Relaxed structures from a DFT study of a 5-layer stack of WSe2 in AbA BcB AbA BcB CbC stacking; sites lettered from the bottom, anions in capitals

They can include metastable forms, forms that only their symmetry keeps from distorting, and reference structures, such as a clean host or a free molecule. Many lattices were held, and may come from another functional.

A free-standing sheet (10 Se and 5 W atoms), relaxed in r2SCAN+rVV10:
15
Lattice="2.8606 -1.6516 0 2.8606 1.6516 0 0 0 44" pbc="T T F"
Se 0 0 7.117
W 1.907 0 8.784
Se 0 0 10.452
Se 1.907 0 13.729
W 3.814 0 15.397
Se 1.907 0 17.064
Se 0 0 20.335
W 1.907 0 22.002
Se 0 0 23.67
Se 1.907 0 26.941
W 3.814 0 28.608
Se 1.907 0 30.277
Se 3.814 0 33.54
W 1.907 0 35.208
Se 3.814 0 36.875

A free-standing sheet (10 Se and 5 W atoms), relaxed in rev-vdW-DF2:
15
Lattice="2.857 -1.6495 0 2.857 1.6495 0 0 0 44" pbc="T T F"
Se 0 0 7.192
W 1.905 0 8.878
Se 0 0 10.567
Se 1.905 0 13.751
W 3.809 0 15.439
Se 1.905 0 17.127
Se 0 0 20.313
W 1.905 0 22.001
Se 0 0 23.69
Se 1.905 0 26.876
W 3.809 0 28.563
Se 1.905 0 30.252
Se 3.809 0 33.429
W 1.905 0 35.118
Se 3.809 0 36.804

A free-standing sheet (10 Se and 5 W atoms), relaxed in optB86b-vdW:
15
Lattice="2.855 -1.6483 0 2.855 1.6483 0 0 0 44" pbc="T T F"
Se 0 0 7.164
W 1.903 0 8.851
Se 0 0 10.54
Se 1.903 0 13.738
W 3.807 0 15.426
Se 1.903 0 17.114
Se 0 0 20.313
W 1.903 0 22.002
Se 0 0 23.691
Se 1.903 0 26.889
W 3.807 0 28.577
Se 1.903 0 30.267
Se 3.807 0 33.454
W 1.903 0 35.144
Se 3.807 0 36.83

A free-standing sheet (10 Se and 5 W atoms), relaxed in LDA:
15
Lattice="2.8167 -1.6262 0 2.8167 1.6262 0 0 0 44" pbc="T T F"
Se 0 0 7.472
W 1.878 0 9.142
Se 0 0 10.816
Se 1.878 0 13.896
W 3.756 0 15.568
Se 1.878 0 17.24
Se 0 0 20.33
W 1.878 0 22.003
Se 0 0 23.676
Se 1.878 0 26.766
W 3.756 0 28.437
Se 1.878 0 30.111
Se 3.756 0 33.175
W 1.878 0 34.849
Se 3.756 0 36.519
